Relaxed structures: Fm-3m Au(100) on Pnma Pt2Ge3(100)

12 cells of Au(100) on 5 of Pt2Ge3(100), with [01-2] along [02-1]; the film is strained by +4.6% and +0.4% in the plane and −4.5% along its normal. The learned potential PET-MAD placed the film on the substrate, for up to three pairs of terminations. DFT then relaxed up to 6 Å on each side of the interface, with the rest of the substrate held and the rest of the film rigid, and the same atoms of each slab alone.

The interface (Au72Ge60Pt40), relaxed in r2SCAN+rVV10:
172
Lattice="-6.8681 6.2045 0 -10.3022 -6.2045 0 0 0 40.32" pbc="T T F"
Ge -14.59 0.494 6.705
Ge -11.156 0.494 6.705
Ge -7.721 0.494 6.705
Ge -4.287 0.494 6.705
Ge -0.853 0.494 6.705
Ge -12.873 -2.685 7.364
Ge -9.439 -2.685 7.364
Ge -6.005 -2.685 7.364
Ge -9.439 3.519 7.364
Ge -6.005 3.519 7.364
Pt -9.438 -5.028 8.459
Pt -12.872 1.177 8.459
Pt -9.438 1.177 8.459
Pt -6.004 1.177 8.459
Pt -2.57 1.177 8.459
Pt -14.589 -1.252 8.586
Pt -11.155 -1.252 8.586
Pt -7.721 -1.252 8.586
Pt -4.287 -1.252 8.586
Pt -7.721 4.952 8.586
Ge -11.157 -3.507 9.648
Ge -7.723 -3.507 9.648
Ge -11.157 2.698 9.648
Ge -7.723 2.698 9.648
Ge -4.289 2.698 9.648
Ge -16.306 -0.56 10.347
Ge -12.872 -0.559 10.347
Ge -9.438 -0.559 10.347
Ge -6.004 -0.559 10.347
Ge -2.57 -0.559 10.347
Pt -9.444 -4.398 11.334
Pt -12.878 1.806 11.334
Pt -9.444 1.806 11.334
Pt -6.01 1.806 11.334
Pt -2.576 1.806 11.334
Ge -12.878 -2.117 12.316
Ge -9.444 -2.117 12.316
Ge -6.01 -2.117 12.316
Ge -9.444 4.088 12.316
Ge -6.01 4.087 12.316
Ge -11.161 -5.219 12.921
Ge -14.595 0.985 12.921
Ge -11.161 0.985 12.921
Ge -7.727 0.985 12.921
Ge -4.293 0.985 12.921
Pt -14.595 -1.293 13.921
Pt -11.161 -1.293 13.921
Pt -7.727 -1.293 13.921
Pt -4.293 -1.293 13.921
Pt -7.727 4.912 13.921
Ge -11.161 -3.65 14.875
Ge -7.727 -3.65 14.875
Ge -11.161 2.555 14.875
Ge -7.727 2.555 14.875
Ge -4.293 2.555 14.875
Ge -16.312 -0.381 15.554
Ge -12.878 -0.381 15.554
Ge -9.444 -0.381 15.554
Ge -6.01 -0.381 15.554
Ge -2.576 -0.381 15.554
Pt -9.444 -4.318 16.601
Pt -12.878 1.886 16.601
Pt -9.444 1.886 16.601
Pt -6.01 1.886 16.601
Pt -2.576 1.886 16.601
Pt -14.605 -1.91 16.806
Pt -11.16 -1.87 16.828
Pt -7.705 -1.894 16.795
Pt -4.33 -1.899 16.823
Pt -7.707 4.336 16.811
Ge -14.582 0.351 17.8
Ge -7.7 0.37 17.822
Ge -11.168 0.42 17.947
Ge -4.351 0.376 17.86
Ge -0.835 0.417 17.921
Ge -9.409 -2.583 18.509
Ge -12.885 -2.549 18.537
Ge -9.427 3.636 18.495
Ge -6.038 -2.568 18.579
Ge -6.018 3.645 18.556
Pt -9.275 -4.932 19.518
Pt -13.009 1.256 19.543
Pt -9.299 1.3 19.514
Pt -2.666 1.289 19.482
Pt -6.075 1.282 19.556
Ge -9.387 -0.98 20.392
Ge -2.648 -0.987 20.39
Ge -12.816 -1.043 20.547
Ge -5.945 5.219 20.534
Ge -5.974 -1.021 20.595
Ge -11.14 -4.22 20.994
Ge -11.158 2.019 20.958
Ge -4.343 2.162 21.081
Ge -7.743 -4.066 21.313
Ge -7.729 2.217 21.259
Pt -11.001 -1.964 21.867
Pt -4.176 -1.988 21.946
Pt -7.807 4.613 21.933
Pt -14.544 -1.812 22.041
Pt -7.804 -1.668 22.04
Au -11.236 -5.206 23.313
Au -14.083 0.542 23.397
Au -7.387 0.813 23.395
Au -11.511 1.77 23.48
Au -4.84 2.121 23.603
Au -9.032 -3.471 23.658
Au -9.868 -0.534 23.799
Au -3.358 -0.258 23.832
Au -9.046 3.163 23.826
Au -12.657 -2.503 23.89
Au -5.953 -1.754 23.966
Au -6.094 4.926 23.962
Au -12.089 -0.21 25.522
Au -6.639 -3.919 25.612
Au -6.868 2.78 25.628
Au -9.169 -5.381 25.732
Au -8.031 -1.328 25.737
Au -1.362 -0.798 25.708
Au -5.456 0.314 25.724
Au -10.636 -2.815 25.76
Au -3.999 -2.386 25.82
Au -14.519 -1.843 25.83
Au -9.45 1.271 25.823
Au -2.829 1.732 25.777
Au -11.149 -4.942 27.716
Au -8.58 -3.371 27.702
Au -12.564 -2.328 27.735
Au -6.019 -1.834 27.694
Au -10.041 -0.782 27.698
Au -3.424 -0.293 27.708
Au -14.009 0.263 27.678
Au -7.431 0.75 27.711
Au -11.511 1.755 27.687
Au -4.884 2.296 27.709
Au -8.829 3.345 27.711
Au -6.277 4.887 27.698
Au -9.155 -5.452 29.676
Au -6.579 -3.901 29.676
Au -10.585 -2.867 29.676
Au -4.003 -2.349 29.676
Au -14.592 -1.832 29.676
Au -8.01 -1.315 29.676
Au -1.428 -0.798 29.676
Au -12.016 -0.281 29.676
Au -5.434 0.236 29.676
Au -9.441 1.27 29.676
Au -2.859 1.787 29.676
Au -6.865 2.821 29.676
Au -11.158 -4.938 31.659
Au -8.582 -3.387 31.659
Au -12.589 -2.353 31.659
Au -6.007 -1.836 31.659
Au -10.013 -0.802 31.659
Au -3.431 -0.285 31.659
Au -14.02 0.232 31.659
Au -7.438 0.749 31.659
Au -11.444 1.783 31.659
Au -4.862 2.3 31.659
Au -8.869 3.334 31.659
Au -6.293 4.885 31.659
Au -9.153 -5.455 33.603
Au -6.578 -3.903 33.603
Au -10.584 -2.869 33.603
Au -4.002 -2.352 33.603
Au -14.591 -1.835 33.603
Au -8.009 -1.318 33.603
Au -1.427 -0.801 33.603
Au -12.015 -0.284 33.603
Au -5.433 0.233 33.603
Au -9.44 1.267 33.603
Au -2.858 1.784 33.603
Au -6.864 2.818 33.603

The strained slab of Fm-3m Au(100) alone (Au72), relaxed in r2SCAN+rVV10:
72
Lattice="-6.8681 6.2045 0 -10.3022 -6.2045 0 0 0 23.04" pbc="T T F"
Au -11.152 -4.946 6.608
Au -8.579 -3.395 6.608
Au -12.583 -2.357 6.607
Au -5.993 -1.837 6.605
Au -10.011 -0.814 6.606
Au -3.425 -0.293 6.606
Au -14.015 0.227 6.609
Au -7.43 0.743 6.604
Au -11.433 1.78 6.604
Au -4.848 2.301 6.605
Au -8.868 3.324 6.605
Au -6.283 4.883 6.606
Au -6.573 -3.911 8.547
Au -8.004 -1.329 8.545
Au -1.424 -0.812 8.549
Au -5.429 0.229 8.55
Au -9.435 1.254 8.55
Au -6.861 2.81 8.546
Au -9.15 -5.463 8.551
Au -10.583 -2.88 8.552
Au -3.998 -2.361 8.554
Au -14.587 -1.844 8.555
Au -12.011 -0.29 8.551
Au -2.853 1.773 8.551
Au -11.154 -4.947 10.534
Au -8.578 -3.395 10.532
Au -12.585 -2.361 10.534
Au -6.004 -1.843 10.533
Au -10.007 -0.811 10.533
Au -3.427 -0.294 10.534
Au -14.016 0.225 10.534
Au -7.434 0.741 10.533
Au -11.44 1.775 10.534
Au -4.859 2.292 10.534
Au -8.864 3.324 10.533
Au -6.291 4.878 10.533
Au -9.15 -5.464 12.508
Au -6.575 -3.913 12.508
Au -10.581 -2.879 12.508
Au -3.999 -2.362 12.508
Au -14.588 -1.845 12.508
Au -8.006 -1.328 12.508
Au -1.424 -0.811 12.508
Au -12.012 -0.294 12.508
Au -5.43 0.223 12.508
Au -9.437 1.257 12.508
Au -2.855 1.774 12.508
Au -6.861 2.808 12.508
Au -11.154 -4.951 14.492
Au -8.578 -3.4 14.492
Au -12.585 -2.366 14.492
Au -6.003 -1.849 14.492
Au -10.009 -0.815 14.492
Au -3.427 -0.298 14.492
Au -14.016 0.219 14.492
Au -7.434 0.736 14.492
Au -11.44 1.77 14.492
Au -4.858 2.288 14.492
Au -8.865 3.322 14.492
Au -6.289 4.873 14.492
Au -9.149 -5.467 16.436
Au -6.574 -3.916 16.436
Au -10.58 -2.882 16.436
Au -3.998 -2.365 16.436
Au -14.587 -1.848 16.436
Au -8.005 -1.331 16.436
Au -1.423 -0.814 16.436
Au -12.011 -0.297 16.436
Au -5.429 0.22 16.436
Au -9.436 1.254 16.436
Au -2.854 1.771 16.436
Au -6.86 2.805 16.436

The interface (Au72Ge60Pt40), relaxed in r2SCAN+rVV10:
172
Lattice="-6.8681 6.2045 0 -10.3022 -6.2045 0 0 0 40.32" pbc="T T F"
Pt -9.442 -4.299 6.649
Pt -12.877 1.906 6.649
Pt -9.442 1.906 6.649
Pt -6.008 1.906 6.649
Pt -2.574 1.906 6.649
Ge -12.877 -2.01 7.303
Ge -9.443 -2.011 7.303
Ge -6.009 -2.011 7.303
Ge -9.443 4.194 7.303
Ge -6.009 4.194 7.303
Ge -11.159 -5.22 8.005
Ge -14.594 0.984 8.005
Ge -11.159 0.984 8.005
Ge -7.725 0.984 8.005
Ge -4.291 0.984 8.005
Pt -14.594 -1.295 8.974
Pt -11.16 -1.295 8.974
Pt -7.726 -1.295 8.974
Pt -4.292 -1.295 8.974
Pt -7.726 4.909 8.974
Ge -11.16 -3.652 9.95
Ge -7.726 -3.652 9.95
Ge -11.16 2.553 9.95
Ge -7.726 2.553 9.95
Ge -4.292 2.553 9.95
Ge -16.309 -0.4 10.642
Ge -12.875 -0.4 10.642
Ge -9.441 -0.4 10.642
Ge -6.007 -0.4 10.642
Ge -2.573 -0.4 10.642
Pt -9.444 -4.318 11.669
Pt -12.878 1.886 11.669
Pt -9.444 1.886 11.669
Pt -6.01 1.886 11.669
Pt -2.576 1.886 11.669
Pt -14.595 -1.886 11.889
Pt -11.161 -1.886 11.889
Pt -7.727 -1.886 11.889
Pt -4.293 -1.886 11.889
Pt -7.727 4.318 11.889
Ge -14.595 0.381 12.936
Ge -11.161 0.381 12.936
Ge -7.727 0.381 12.936
Ge -4.293 0.381 12.936
Ge -0.859 0.381 12.936
Ge -12.878 -2.555 13.615
Ge -9.444 -2.555 13.615
Ge -6.01 -2.555 13.615
Ge -9.444 3.65 13.615
Ge -6.01 3.65 13.615
Pt -9.444 -4.912 14.57
Pt -12.878 1.293 14.57
Pt -9.444 1.293 14.57
Pt -6.01 1.293 14.57
Pt -2.576 1.293 14.57
Ge -12.878 -0.985 15.57
Ge -9.444 -0.985 15.57
Ge -6.01 -0.985 15.57
Ge -2.576 -0.985 15.57
Ge -6.01 5.219 15.57
Ge -11.161 -4.088 16.174
Ge -7.727 -4.087 16.174
Ge -11.161 2.117 16.174
Ge -7.727 2.117 16.174
Ge -4.293 2.117 16.174
Pt -14.592 -1.805 17.166
Pt -11.178 -1.809 17.171
Pt -7.715 -1.807 17.163
Pt -4.303 -1.814 17.166
Pt -7.728 4.393 17.171
Ge -11.165 0.545 18.14
Ge -7.696 0.545 18.133
Ge -4.269 0.547 18.116
Ge -0.868 0.542 18.139
Ge -14.57 0.562 18.128
Ge -9.431 3.399 18.747
Ge -12.867 -2.74 18.813
Ge -9.445 -2.736 18.765
Ge -6.006 3.5 18.815
Ge -5.998 -2.706 18.851
Pt -9.455 -4.944 19.847
Pt -9.438 1.221 19.897
Pt -12.842 1.271 19.91
Pt -5.972 1.267 19.858
Pt -2.567 1.264 19.921
Pt -4.173 -1.253 20.011
Pt -14.554 -1.214 20.01
Pt -7.75 -1.244 20.032
Pt -11.142 -1.255 20.064
Pt -7.793 4.923 20.073
Ge -11.152 -3.574 21.208
Ge -7.739 2.579 21.22
Ge -11.125 2.652 21.199
Ge -4.331 2.668 21.213
Ge -7.815 -3.605 21.27
Ge -16.315 -0.526 21.582
Ge -5.959 -0.535 21.557
Ge -9.454 -0.614 21.726
Ge -12.913 -0.488 21.691
Ge -2.615 -0.516 21.756
Au -8.503 -2.372 23.521
Au -13.852 1.399 23.537
Au -7.352 1.999 23.647
Au -4.701 3.254 23.635
Au -11.073 -3.796 23.684
Au -11.29 2.865 23.671
Au -3.256 0.82 23.831
Au -8.776 4.455 23.846
Au -12.481 -1.253 23.949
Au -5.881 -0.68 23.927
Au -16.385 -0.204 23.938
Au -9.821 0.37 23.934
Au -8.968 -4.292 25.716
Au -6.478 -2.807 25.685
Au -13.034 -3.313 25.782
Au -10.387 -1.78 25.774
Au -3.897 -1.259 25.844
Au -7.845 -0.183 25.825
Au -1.236 0.368 25.803
Au -11.91 0.894 25.761
Au -5.31 1.384 25.781
Au -9.297 2.417 25.793
Au -6.686 3.916 25.768
Au -14.446 -0.702 25.856
Au -8.42 -2.259 27.75
Au -12.409 -1.221 27.747
Au -9.874 0.337 27.75
Au -8.704 4.474 27.748
Au -10.99 -3.796 27.753
Au -5.864 -0.71 27.772
Au -16.444 -0.169 27.769
Au -3.274 0.848 27.759
Au -13.868 1.382 27.76
Au -7.288 1.892 27.77
Au -11.318 2.905 27.758
Au -4.712 3.428 27.771
Au -9.001 -4.319 29.731
Au -13.007 -3.285 29.731
Au -6.425 -2.768 29.731
Au -10.431 -1.734 29.731
Au -3.85 -1.217 29.731
Au -14.438 -0.7 29.731
Au -7.856 -0.183 29.731
Au -1.274 0.334 29.731
Au -11.862 0.851 29.731
Au -5.28 1.368 29.731
Au -9.287 2.402 29.731
Au -6.711 3.953 29.731
Au -11.004 -3.806 31.714
Au -8.429 -2.255 31.714
Au -12.435 -1.221 31.714
Au -5.853 -0.704 31.714
Au -16.442 -0.187 31.714
Au -9.86 0.33 31.714
Au -3.278 0.848 31.714
Au -13.866 1.365 31.714
Au -7.284 1.882 31.714
Au -11.29 2.916 31.714
Au -4.708 3.433 31.714
Au -8.715 4.467 31.714
Au -9 -4.322 33.658
Au -13.006 -3.288 33.658
Au -6.424 -2.771 33.658
Au -10.431 -1.737 33.658
Au -3.849 -1.22 33.658
Au -14.437 -0.703 33.658
Au -7.855 -0.186 33.658
Au -1.273 0.331 33.658
Au -11.861 0.849 33.658
Au -5.279 1.366 33.658
Au -9.286 2.4 33.658
Au -6.71 3.951 33.658
